Relaxed surfaces of AgZn2BSe4 (I-42m)

Miller indices refer to the conventional cell with roughly a = 5.7 Å, c = 10.4 Å. A slab's termination, or an adsorbate's site, needn't be the most stable one. Unless it was free, the lattice is the bulk crystal's, which may come from another functional.

A (110) slab (3 Ag, 3 B, 12 Se and 6 Zn atoms), relaxed in r2SCAN with the first 8 atoms held:
24
Lattice="6.521 0 0 -1.4925 6.3479 0 0 0 24.8552" pbc="T T F"
Se 5.578 0.747 11.249
Zn 3.261 0 11.581
Zn -0.746 3.174 11.581
Se 1.571 3.921 11.914
Ag 0 0 13.606
Se 2.407 1.1 13.606
B 2.514 3.174 13.606
Se 4.508 3.753 13.606
Se 1.539 3.946 6.858
Se 5.685 0.662 7.783
Zn -0.305 3.067 8.005
Zn 1.973 5.943 8.005
Ag 2.296 3.347 9.322
B -1.483 6.341 9.542
Se 1.989 0.657 9.597
Se 4.845 4.262 9.597
Se 1.553 3.935 15.261
Zn 3.249 0.002 15.664
Zn 5.77 3.185 15.664
Se 5.596 0.733 16.027
B -1.149 6.076 17.161
Ag 2.856 2.903 17.275
Se 2.076 0.448 17.763
Se 5.067 4.225 17.763

A (102) slab (6 Ag, 6 B, 24 Se and 12 Zn atoms), relaxed in r2SCAN:
48
Lattice="5.7264 0 0 0 15.3518 0 0 0 24.3574" pbc="T T F"
Se 4.569 7.645 7.014
Se 3.891 11.544 7.05
Se 4.085 14.776 7.434
Se 4.598 3.359 7.544
Ag 3.213 5.593 7.765
Zn 3.245 9.357 7.899
B 3.136 13.102 7.925
Zn 3.17 1.576 8.121
Ag 5.564 10.974 9.058
Zn 5.502 7.16 9.157
Se 1.597 13.027 9.169
Se 1.122 1.661 9.3
B 5.661 3.408 9.278
Se 1.143 5.097 9.324
Zn 5.714 14.885 9.304
Se 1.538 8.979 9.563
Se 4.493 3.365 11.021
Ag 2.881 1.279 11.239
Zn 2.755 5.121 11.186
Se 3.995 7.249 11.151
B 2.768 8.924 11.234
Se 3.983 10.627 11.232
Zn 2.778 12.755 11.351
Se 4.47 14.531 11.399
Se 1.607 8.896 12.958
Zn 5.641 10.673 13.007
Ag 0.017 6.796 13.119
Se 1.12 12.801 13.125
B 5.631 14.504 13.123
Se 1.132 0.827 13.206
Zn 5.618 2.955 13.172
Se 1.63 4.711 13.336
Se 4.402 14.448 14.795
Se 4.006 2.978 15.033
B 2.798 4.668 15.079
Se 3.985 6.414 15.058
Zn 2.851 8.542 15.053
Zn 2.639 0.916 15.201
Se 4.46 10.401 15.188
Ag 2.7 12.454 15.299
Zn 0.306 6.5 16.237
B 0.273 10.326 16.432
Zn 0.382 14.07 16.459
Ag 0.35 2.483 16.593
Se 1.735 4.717 16.814
Se 1.222 8.651 16.923
Se 1.706 0.43 17.343
Se 1.028 11.884 17.308

A (103) slab (8 Ag, 8 B, 32 Se and 16 Zn atoms), relaxed in r2SCAN with the first 22 atoms held:
64
Lattice="10.3974 0 0 3.1538 11.0099 0 0 0 26.1136" pbc="T T F"
Se 2.18 4.087 11.17
Se 3.757 9.592 11.17
B 4.09 4.785 11.593
B 5.667 10.29 11.593
Se 5.34 3.182 12.015
Se 6.917 8.687 12.015
Zn 7.712 3.748 12.325
Zn 9.289 9.253 12.325
Se 8.906 1.672 12.875
Se 10.483 7.177 12.875
Ag 0.936 2.71 13.057
Ag 2.513 8.215 13.057
Se 2.446 0.544 13.239
Se 4.022 6.049 13.239
Zn 4.558 1.673 13.789
Zn 6.135 7.178 13.789
Se 7.847 5.443 14.099
Se 9.424 10.947 14.099
B 8.18 0.635 14.521
B 9.757 6.14 14.521
Se 11.007 4.537 14.943
Se 12.584 10.042 14.943
Se 3.217 2.947 7.186
Se 4.616 8.728 7.232
Ag 3.459 10.882 7.745
Se 7.062 2.774 7.964
Se 8.561 8.254 8.036
Zn 4.931 3.955 8.358
Zn 6.526 9.524 8.402
Se 11.553 7.296 8.949
Se 10.083 1.896 9.139
B 8.56 3.197 9.079
B 10.13 8.663 9.117
Zn 2.151 2.608 9.209
Zn 3.543 7.976 9.259
Ag 5.625 1.52 9.891
Se 4.776 5.828 9.924
Ag 7.178 6.972 9.949
Se 3.204 0.347 9.971
Se 8.714 4.753 10.308
Se 10.277 10.267 10.288
Zn 10.933 5.843 10.843
Zn 9.318 0.285 10.904
Zn 4.51 10.611 15.21
Zn 2.938 5.148 15.274
Se 4.268 3.044 15.826
Se 5.8 8.567 15.806
Ag 8.276 9.634 16.148
Se 8.163 1.897 16.152
Ag 6.739 4.169 16.229
Se 9.721 7.395 16.182
Zn 11.893 8.555 16.846
Zn 10.267 3.272 16.914
Se 1.6 1.347 17.002
B 3.584 1.617 17.024
B 5.077 7.147 17.006
Se 3.148 6.721 17.153
Zn 7.05 0.425 17.718
Zn 8.611 5.887 17.757
Se 4.64 0.421 18.113
Se 6.19 6.012 18.105
Ag 13.53 10.959 18.367
Se 9.556 4.134 18.932
Se 11.402 9.754 18.885

A (001) slab (3 Ag, 3 B, 12 Se and 6 Zn atoms), relaxed in r2SCAN:
24
Lattice="5.7264 0 0 0 5.7264 0 0 0 29.7347" pbc="T T F"
Se 1.863 1.579 8.44
Zn 0 2.863 8.409
Se 3.863 4.148 8.44
Ag 0 0 9.568
B 2.863 2.863 9.755
Se 4.088 1.674 10.955
Se 1.639 4.053 10.955
Zn 2.863 0 12.286
Zn 0 2.863 12.34
Se 1.203 1.193 13.665
Se 4.523 4.534 13.665
B 0 0 14.867
Ag 2.863 2.863 14.867
Se 4.523 1.193 16.07
Se 1.203 4.534 16.07
Zn 2.863 0 17.448
Zn 0 2.863 17.394
Se 1.639 1.674 18.78
Se 4.088 4.053 18.78
B 2.863 2.863 19.98
Ag 0 0 20.167
Se 3.863 1.579 21.295
Zn 0 2.863 21.326
Se 1.863 4.148 21.295
